Relaxed structures from a DFT study of the aqueous cleavage of the Si-N bond of Si(NH2)2-NH in the ring Si(NH2)2NH(SiH2NH) (a cluster model of silicon nitride) by water; 3 further explicit waters

They can include metastable forms and fragments. Learned potentials proposed many of the starting structures.

The reactants' complex (16 H, 4 N, 4 O and 2 Si atoms, singlet), relaxed in B3LYP-D4 in a continuum of water:
26
pbc="F F F"
N 1.751 -0.47 -0.322
Si 0.585 0.424 -1.221
N 0.917 2.066 -0.809
N -1.065 -0.072 -0.928
Si -1.376 -0.354 -2.627
N 0.292 0.032 -2.887
O 1.099 0.024 2.442
O -1.061 -2.706 0.363
O -0.183 2.437 1.795
O -0.559 -2.043 3.049
H 2.717 -0.142 -0.344
H 1.742 -1.484 -0.432
H 0.525 2.785 -1.418
H 1.882 2.313 -0.582
H -1.703 0.324 -0.241
H -2.372 0.567 -3.231
H -1.768 -1.743 -2.971
H 0.911 -0.081 -3.683
H 1.356 -0.195 1.511
H 0.609 0.873 2.347
H -1.043 -1.828 -0.079
H -0.909 -2.501 1.313
H 0.135 2.364 0.857
H -1.147 2.351 1.739
H 0.018 -1.251 2.883
H -1.354 -1.692 3.477

The products' complex (16 H, 4 N, 4 O and 2 Si atoms, singlet), relaxed in B3LYP-D4 in a continuum of water:
26
pbc="F F F"
N -0.942 1.636 0.077
Si -0.414 0.403 1.214
N 1.352 1.408 1.298
N 0.49 -0.99 0.682
Si -0.154 -2.401 -0.057
N -1.054 -2.069 -1.518
O -1.893 -0.518 1.131
O 2.467 0.927 -1.467
O -0.494 0.75 2.87
O -0.1 0.495 -2.364
H -0.535 2.569 0.116
H -0.429 0.97 -1.553
H 1.238 2.379 1.6
H 1.826 1.417 0.382
H 1.496 -0.894 0.562
H 1.003 -3.222 -0.506
H -0.952 -3.212 0.897
H -2.033 -1.805 -1.395
H -1.946 1.724 -0.07
H 1.995 0.974 1.966
H -1.002 -2.789 -2.24
H 2.856 1.615 -2.027
H -1.265 0.345 3.291
H -0.375 -0.441 -2.182
H -2.716 -0.014 1.164
H 1.581 0.742 -1.869

An intermediate (16 H, 4 N, 4 O and 2 Si atoms, singlet), relaxed in B3LYP-D4 in a continuum of water:
26
pbc="F F F"
N 0.66 -0.451 -1.648
Si 0.894 -0.224 0.077
N 2.049 -1.878 0.097
N 2.193 0.687 0.831
Si 1.414 2.221 0.818
N 0.012 1.432 0.177
O -0.156 -1.13 1.032
O -1.943 -1.442 -1.976
O -3.698 0.245 -0.583
O -2.135 0.849 1.679
H 1.26 -1.096 -2.162
H 0.555 0.401 -2.198
H 2.92 -1.763 -0.429
H 2.312 -2.125 1.055
H 3.074 0.365 1.219
H 2.011 3.26 -0.069
H 1.248 2.853 2.156
H -0.476 1.81 -0.635
H -1.003 -1.127 -1.841
H 1.571 -2.697 -0.29
H -3.234 0.488 0.246
H -1.972 -2.317 -1.561
H -3.069 -0.347 -1.055
H -1.326 1.229 1.195
H -0.908 -0.621 1.384
H -2.252 1.377 2.482

An intermediate (16 H, 4 N, 4 O and 2 Si atoms, singlet), relaxed in B3LYP-D4 in a continuum of water:
26
pbc="F F F"
N -0.453 0.662 -2.644
Si -0.739 0.191 -0.781
N -1.179 1.8 -0.376
N -1.939 -1.023 -1.17
Si -2.43 -1.594 0.362
N -1.25 -0.494 1.114
O 0.827 -0.307 -0.635
O 2.803 1.614 -0.164
O 3.268 0.294 2.269
O 1.374 -1.342 1.602
H -0.159 -0.153 -3.192
H -1.292 1.037 -3.1
H -0.971 2.589 -0.983
H -1.298 2.098 0.587
H -2.243 -1.301 -2.099
H -2.149 -3.017 0.66
H -3.808 -1.264 0.793
H -1.615 0.191 1.781
H 1.094 -0.783 0.26
H 2.085 1.007 -0.451
H 3.041 1.258 0.722
H 0.286 1.364 -2.759
H 2.531 -0.384 2.056
H 2.968 0.756 3.066
H 1.642 -2.271 1.553
H -0.395 -0.929 1.529

An intermediate (16 H, 4 N, 4 O and 2 Si atoms, singlet), relaxed in B3LYP-D4 in a continuum of water:
26
pbc="F F F"
N -0.15 0.882 -1.019
Si -0.706 -0.65 -0.11
N 0.618 -1.335 0.76
N -2.426 -0.903 -0.067
Si -2.481 -1.989 -1.417
N -0.788 -1.758 -1.518
O 2.042 2.112 -0.029
O -0.934 0.575 1.458
O 3.104 -0.301 -0.396
O 1.025 1.988 2.252
H 0.07 0.647 -1.992
H -0.902 1.579 -1.061
H 0.795 -2.322 0.584
H 0.77 -1.118 1.743
H -3.123 -0.587 0.597
H -3.295 -1.519 -2.574
H -2.963 -3.364 -1.105
H -0.07 -2.122 -2.133
H 0.711 1.394 -0.62
H 2.246 2.987 -0.386
H -1.702 1.166 1.422
H -0.139 1.137 1.816
H 2.842 0.66 -0.324
H 2.308 -0.749 -0.029
H 1.63 1.491 2.823
H 1.517 2.099 1.323

An intermediate (16 H, 4 N, 4 O and 2 Si atoms, singlet), relaxed in B3LYP-D4 in a continuum of water:
26
pbc="F F F"
N -1.52 -0.009 -0.801
Si -0.372 -0.142 0.524
N -0.96 0.003 2.135
N 1.303 0.188 0.151
Si 1.736 -1.456 -0.117
N 0.13 -1.879 0.406
O -0.523 2.118 0.567
O -0.155 0.73 -3.079
O 0.303 3.101 -1.808
O 0.252 -3.159 2.899
H -2.009 -0.882 -1.003
H -2.216 0.733 -0.732
H -1.257 -0.847 2.608
H -1.503 0.805 2.442
H 1.827 1.054 0.17
H 2.055 -1.842 -1.52
H 2.845 -1.972 0.731
H -0.437 -2.586 -0.06
H -0.22 2.523 -0.292
H -1.403 2.49 0.733
H 0.645 0.185 -3.135
H -0.641 0.393 -2.264
H 0.23 2.276 -2.354
H 1.248 3.316 -1.793
H 0.222 -2.667 2.03
H 0.418 -2.471 3.56

A reactant or product on its own (10 H, 4 N, 1 O and 2 Si atoms, singlet), relaxed in B3LYP-D4 in a continuum of water:
17
pbc="F F F"
N 2.03 1.369 -0.365
Si 1.181 1.195 1.141
N 0.113 -0.147 0.98
Si -0.861 -0.622 -0.374
N -2.551 -0.349 -0.368
N -0.692 -2.317 -0.504
O -0.315 0.336 -1.616
H 2.76 0.69 -0.587
H 2.354 2.304 -0.617
H 2.031 0.93 2.331
H 0.506 2.507 1.327
H 0.009 -0.722 1.817
H -3.155 -0.904 0.234
H -2.913 0.596 -0.47
H -1.267 -2.855 -1.148
H 0.208 -2.764 -0.349
H 0.563 0.753 -1.434
